Relaxed structures from a DFT study of AlH(N(CH3)2)2 adsorbed on Al/Ni-terminated NiAl(110)

They can include metastable forms and reference structures, such as a clean host or a free molecule. Learned potentials proposed many of the starting structures, and made any amorphous part.

A slab (Al33C4H13N2Ni32), relaxed in rev-vdW-DF2 with the first 32 atoms held:
84
Lattice="9.9787 0 0 -3.3262 9.408 0 0 0 25" pbc="T T F"
Ni 0 0 6
Al 2.495 0 6
Ni 4.989 0 6
Al 7.484 0 6
Al -0.832 2.352 6
Ni 1.663 2.352 6
Al 4.158 2.352 6
Ni 6.652 2.352 6
Ni -1.663 4.704 6
Al 0.832 4.704 6
Ni 3.326 4.704 6
Al 5.821 4.704 6
Al -2.495 7.056 6
Ni 0 7.056 6
Al 2.495 7.056 6
Ni 4.989 7.056 6
Al 0.832 1.176 8.037
Ni 3.326 1.176 8.037
Al 5.821 1.176 8.037
Ni 8.316 1.176 8.037
Ni 0 3.528 8.037
Al 2.495 3.528 8.037
Ni 4.989 3.528 8.037
Al 7.484 3.528 8.037
Al -0.832 5.88 8.037
Ni 1.663 5.88 8.037
Al 4.158 5.88 8.037
Ni 6.653 5.88 8.037
Ni -1.663 8.232 8.037
Al 0.832 8.232 8.037
Ni 3.326 8.232 8.037
Al 5.821 8.232 8.037
Al 7.491 0 10.026
Al 4.163 2.359 10.044
Ni 6.656 2.351 10.027
Al 0.83 4.711 10.026
Ni 3.324 4.707 10.027
Al 5.815 4.695 10.042
Ni 8.307 4.697 10.018
Ni 4.986 7.045 10.018
Ni 0.04 0.023 10.113
Ni 1.658 2.329 10.059
Al -0.832 2.352 10.054
Al -2.489 7.064 10.059
Ni 0.009 7.101 10.112
Al 2.495 7.055 10.054
Al -0.839 9.397 10.068
Ni 1.643 9.395 10.059
Ni 3.314 1.158 11.971
Ni 8.287 1.176 11.961
Ni 5 3.543 11.98
Ni -0.009 3.562 11.95
Ni 6.625 5.841 11.95
Ni 1.673 5.853 11.961
Ni 3.362 8.235 11.95
Al 5.808 1.183 12.11
Al 2.506 3.518 12.109
Al -0.834 5.855 12.092
Ni -1.673 8.218 12.075
Al 5.798 8.222 12.093
Al 7.487 3.522 12.169
Al 4.151 5.881 12.169
Al 0.742 1.284 12.386
Al 0.963 8.183 12.387
H -1.821 8.011 13.615
Al 2.542 0.067 13.935
N 1.076 1.09 14.583
N 0.668 8.432 14.582
H 5.309 0.685 14.781
H 2.207 2.882 14.78
H -0.459 6.648 14.861
H 6.42 8.842 14.864
H 9.003 1.032 15.145
H 0.457 3.071 15.074
H 1.294 6.477 15.143
H 2.742 8.505 15.075
C 1.321 2.398 15.219
C 1.82 9.097 15.219
C -0.052 0.438 15.274
C 0.428 7.151 15.273
H 1.495 2.275 16.303
H 1.645 9.22 16.304
H 0.155 0.342 16.356
H 0.267 7.313 16.354

A slab (Al33C4H13N2Ni32), relaxed in rev-vdW-DF2 with the first 32 atoms held:
84
Lattice="9.9787 0 0 -3.3262 9.408 0 0 0 25" pbc="T T F"
Ni 0 0 6
Al 2.495 0 6
Ni 4.989 0 6
Al 7.484 0 6
Al -0.832 2.352 6
Ni 1.663 2.352 6
Al 4.158 2.352 6
Ni 6.652 2.352 6
Ni -1.663 4.704 6
Al 0.832 4.704 6
Ni 3.326 4.704 6
Al 5.821 4.704 6
Al -2.495 7.056 6
Ni 0 7.056 6
Al 2.495 7.056 6
Ni 4.989 7.056 6
Al 0.832 1.176 8.037
Ni 3.326 1.176 8.037
Al 5.821 1.176 8.037
Ni 8.316 1.176 8.037
Ni 0 3.528 8.037
Al 2.495 3.528 8.037
Ni 4.989 3.528 8.037
Al 7.484 3.528 8.037
Al -0.832 5.88 8.037
Ni 1.663 5.88 8.037
Al 4.158 5.88 8.037
Ni 6.653 5.88 8.037
Ni -1.663 8.232 8.037
Al 0.832 8.232 8.037
Ni 3.326 8.232 8.037
Al 5.821 8.232 8.037
Al 2.493 0.006 10.027
Ni 4.987 0.002 10.027
Ni 6.65 2.341 10.018
Al 5.829 4.704 10.027
Al 2.5 7.062 10.043
Ni 4.994 7.054 10.027
Al 4.152 9.398 10.042
Ni 6.644 9.401 10.018
Al -0.825 2.359 10.058
Ni 1.673 2.396 10.112
Al 4.159 2.35 10.054
Ni -1.622 4.727 10.113
Al 0.825 4.692 10.067
Ni 3.308 4.691 10.059
Ni -0.005 7.032 10.059
Al -2.495 7.055 10.054
Ni 8.289 1.136 11.95
Ni 5.027 3.53 11.95
Ni 3.337 1.147 11.961
Ni 1.652 5.861 11.97
Ni 6.625 5.879 11.962
Ni 3.338 8.246 11.981
Ni -1.672 8.265 11.951
Al 0.831 1.15 12.092
Ni -0.008 3.514 12.074
Al 7.463 3.517 12.093
Al 4.146 5.886 12.11
Al 0.843 8.22 12.11
Al 5.816 1.176 12.169
Al 5.825 8.225 12.17
Al 2.629 3.477 12.386
Al -0.92 5.986 12.389
H -0.153 3.303 13.613
Al 0.884 4.769 13.934
N 2.334 3.726 14.582
N -0.584 5.787 14.586
H 3.653 5.385 14.781
H 0.545 7.58 14.786
H 1.203 1.944 14.863
H 8.092 4.128 14.863
H 2.956 1.772 15.149
H 4.407 3.794 15.081
H -1.204 7.763 15.094
C 3.486 4.389 15.221
H 7.347 5.721 15.159
C -0.337 7.092 15.228
C 2.09 2.446 15.275
C -1.706 5.128 15.279
H 3.308 4.515 16.304
H -0.154 6.961 16.31
H 1.928 2.612 16.356
H -1.492 5.025 16.359

A slab (Al33C4H13N2Ni32), relaxed in rev-vdW-DF2 with the first 32 atoms held:
84
Lattice="9.9787 0 0 -3.3262 9.408 0 0 0 25" pbc="T T F"
Ni 0 0 6
Al 2.495 0 6
Ni 4.989 0 6
Al 7.484 0 6
Al -0.832 2.352 6
Ni 1.663 2.352 6
Al 4.158 2.352 6
Ni 6.652 2.352 6
Ni -1.663 4.704 6
Al 0.832 4.704 6
Ni 3.326 4.704 6
Al 5.821 4.704 6
Al -2.495 7.056 6
Ni 0 7.056 6
Al 2.495 7.056 6
Ni 4.989 7.056 6
Al 0.832 1.176 8.037
Ni 3.326 1.176 8.037
Al 5.821 1.176 8.037
Ni 8.316 1.176 8.037
Ni 0 3.528 8.037
Al 2.495 3.528 8.037
Ni 4.989 3.528 8.037
Al 7.484 3.528 8.037
Al -0.832 5.88 8.037
Ni 1.663 5.88 8.037
Al 4.158 5.88 8.037
Ni 6.653 5.88 8.037
Ni -1.663 8.232 8.037
Al 0.832 8.232 8.037
Ni 3.326 8.232 8.037
Al 5.821 8.232 8.037
Al 2.492 0.002 10.045
Al -0.823 2.365 10.033
Ni 1.666 2.358 10.027
Ni -1.659 4.708 10.027
Ni 3.329 4.699 10.021
Al 5.824 4.702 10.045
Al 2.488 7.047 10.034
Ni -0.006 7.057 10.021
Ni 5.003 0.019 10.057
Al 4.16 2.349 10.054
Ni 6.646 2.321 10.067
Al 0.835 4.709 10.052
Ni 5.003 7.075 10.057
Al 7.481 7.057 10.054
Al 4.155 9.404 10.055
Ni 6.626 9.391 10.067
Ni 3.316 8.216 11.928
Ni 3.331 1.18 11.969
Ni 8.321 1.184 11.959
Ni 0.014 3.548 11.969
Ni 4.992 3.514 11.959
Ni 1.665 5.882 11.975
Ni 6.655 5.886 11.969
Ni -1.677 8.229 11.958
Al 0.831 1.182 12.11
Al 7.49 3.529 12.111
Al 4.158 5.866 12.114
Al 0.818 8.227 12.114
Al 2.503 3.528 12.167
Al -0.834 5.888 12.167
Al 5.816 1.166 12.498
Al 5.813 8.225 12.498
Al 8.088 0.855 14.314
N 6.121 1.063 14.515
N 5.616 8.479 14.516
H 3.91 7.219 14.691
H 2.18 8.441 14.689
H 0.842 0.057 14.778
H 6.419 3.163 14.779
H 4.769 2.594 15.13
H -2.465 7.719 15.128
H 4.284 0.226 15.195
C 5.839 2.336 15.219
H 5.445 6.467 15.196
C 4.865 7.408 15.202
C 6.912 8.641 15.218
C 2.039 9.403 15.2
H 8.722 1.753 15.484
H 6.11 2.256 16.286
H 4.661 7.683 16.253
H 6.746 8.869 16.285
H 2.366 9.302 16.251

A slab (Al33C4H13N2Ni32), relaxed in rev-vdW-DF2 with the first 32 atoms held:
84
Lattice="9.9787 0 0 -3.3262 9.408 0 0 0 25" pbc="T T F"
Ni 0 0 6
Al 2.495 0 6
Ni 4.989 0 6
Al 7.484 0 6
Al -0.832 2.352 6
Ni 1.663 2.352 6
Al 4.158 2.352 6
Ni 6.652 2.352 6
Ni -1.663 4.704 6
Al 0.832 4.704 6
Ni 3.326 4.704 6
Al 5.821 4.704 6
Al -2.495 7.056 6
Ni 0 7.056 6
Al 2.495 7.056 6
Ni 4.989 7.056 6
Al 0.832 1.176 8.037
Ni 3.326 1.176 8.037
Al 5.821 1.176 8.037
Ni 8.316 1.176 8.037
Ni 0 3.528 8.037
Al 2.495 3.528 8.037
Ni 4.989 3.528 8.037
Al 7.484 3.528 8.037
Al -0.832 5.88 8.037
Ni 1.663 5.88 8.037
Al 4.158 5.88 8.037
Ni 6.653 5.88 8.037
Ni -1.663 8.232 8.037
Al 0.832 8.232 8.037
Ni 3.326 8.232 8.037
Al 5.821 8.232 8.037
Ni 9.976 0.002 10.027
Al 9.14 2.352 10.026
Ni -1.659 4.715 10.018
Al 2.497 7.05 10.026
Al -2.488 7.066 10.042
Ni 0.003 7.054 10.027
Ni 4.998 7.063 10.018
Al -0.836 9.402 10.044
Ni 4.995 0.023 10.059
Al 7.485 0 10.054
Ni 6.613 2.329 10.112
Ni 1.683 2.365 10.059
Al 4.166 2.363 10.067
Al 0.832 4.705 10.054
Ni 3.318 4.659 10.112
Al 5.816 4.697 10.058
Ni 6.68 5.919 11.95
Ni 3.34 1.195 11.971
Ni 8.345 1.177 11.961
Ni -0.035 3.526 11.95
Ni 1.654 5.908 11.961
Ni -1.673 8.218 11.981
Ni 3.336 8.198 11.95
Al 0.845 1.17 12.11
Ni 5 3.542 12.074
Al 7.508 3.539 12.091
Al 4.16 5.906 12.091
Al 0.821 8.243 12.11
Al -0.825 5.88 12.169
Al 5.819 8.238 12.169
Al 5.912 1.069 12.386
Al 2.363 3.578 12.386
H 5.148 3.753 13.612
Al 4.112 2.288 13.934
N 5.582 1.269 14.583
N 2.662 3.334 14.582
H 1.346 1.674 14.784
H 1.129 8.884 14.784
H 6.888 2.928 14.855
H 3.787 5.121 14.853
H 7.633 1.334 15.146
H 0.592 3.263 15.091
H 2.88 8.701 15.085
C 1.514 2.669 15.225
H 2.036 5.286 15.151
C 2.013 9.372 15.224
C 6.709 1.927 15.271
C 2.906 4.615 15.271
H 5.16 0.092 16.307
H 1.698 2.54 16.307
H 6.501 2.029 16.352
H 3.076 4.452 16.351

A slab (Al33C4H13N2Ni32), relaxed in rev-vdW-DF2 with the first 32 atoms held:
84
Lattice="9.9787 0 0 -3.3262 9.408 0 0 0 25" pbc="T T F"
Ni 0 0 6
Al 2.495 0 6
Ni 4.989 0 6
Al 7.484 0 6
Al -0.832 2.352 6
Ni 1.663 2.352 6
Al 4.158 2.352 6
Ni 6.652 2.352 6
Ni -1.663 4.704 6
Al 0.832 4.704 6
Ni 3.326 4.704 6
Al 5.821 4.704 6
Al -2.495 7.056 6
Ni 0 7.056 6
Al 2.495 7.056 6
Ni 4.989 7.056 6
Al 0.832 1.176 8.037
Ni 3.326 1.176 8.037
Al 5.821 1.176 8.037
Ni 8.316 1.176 8.037
Ni 0 3.528 8.037
Al 2.495 3.528 8.037
Ni 4.989 3.528 8.037
Al 7.484 3.528 8.037
Al -0.832 5.88 8.037
Ni 1.663 5.88 8.037
Al 4.158 5.88 8.037
Ni 6.653 5.88 8.037
Ni -1.663 8.232 8.037
Al 0.832 8.232 8.037
Ni 3.326 8.232 8.037
Al 5.821 8.232 8.037
Al 2.499 0.007 10.043
Al 4.151 2.343 10.042
Ni 6.644 2.346 10.018
Al -0.834 2.359 10.026
Ni 1.661 2.355 10.027
Ni 3.322 4.694 10.018
Al 2.502 7.057 10.026
Ni 1.666 9.407 10.027
Al 7.483 0 10.054
Ni -1.655 4.75 10.112
Al 0.832 4.704 10.054
Al 5.826 4.712 10.058
Ni -0.02 7.043 10.059
Al 7.476 7.045 10.068
Ni 5.029 7.08 10.113
Ni 6.646 9.385 10.059
Ni 8.306 1.211 11.95
Ni 4.962 3.49 11.95
Ni 1.699 5.883 11.95
Ni 3.336 1.191 11.981
Ni 0.009 3.501 11.961
Ni -1.676 8.215 11.969
Ni 3.297 8.232 11.961
Al 0.842 1.166 12.109
Al 7.482 3.503 12.093
Al 4.135 5.87 12.093
Ni 6.642 5.866 12.076
Al 0.818 8.239 12.109
Al 5.823 1.171 12.169
Al 2.488 3.529 12.17
Al -0.699 5.832 12.387
Al 5.73 8.341 12.387
H 6.496 5.655 13.615
Al -2.449 7.122 13.933
N -0.994 6.084 14.582
N 6.066 8.147 14.582
H 0.55 0.528 14.776
H 0.311 7.753 14.779
H 7.866 4.295 14.86
H 4.755 6.494 14.864
H 8.781 0.72 15.085
H 1.078 6.17 15.083
C 9.645 0.044 15.22
H -0.36 4.135 15.154
C 0.152 6.757 15.22
H 4.019 8.093 15.157
C -1.232 4.804 15.276
C 4.941 7.495 15.278
H -0.028 6.884 16.303
H 6.502 9.324 16.303
H -1.4 4.97 16.355
H 5.155 7.393 16.358
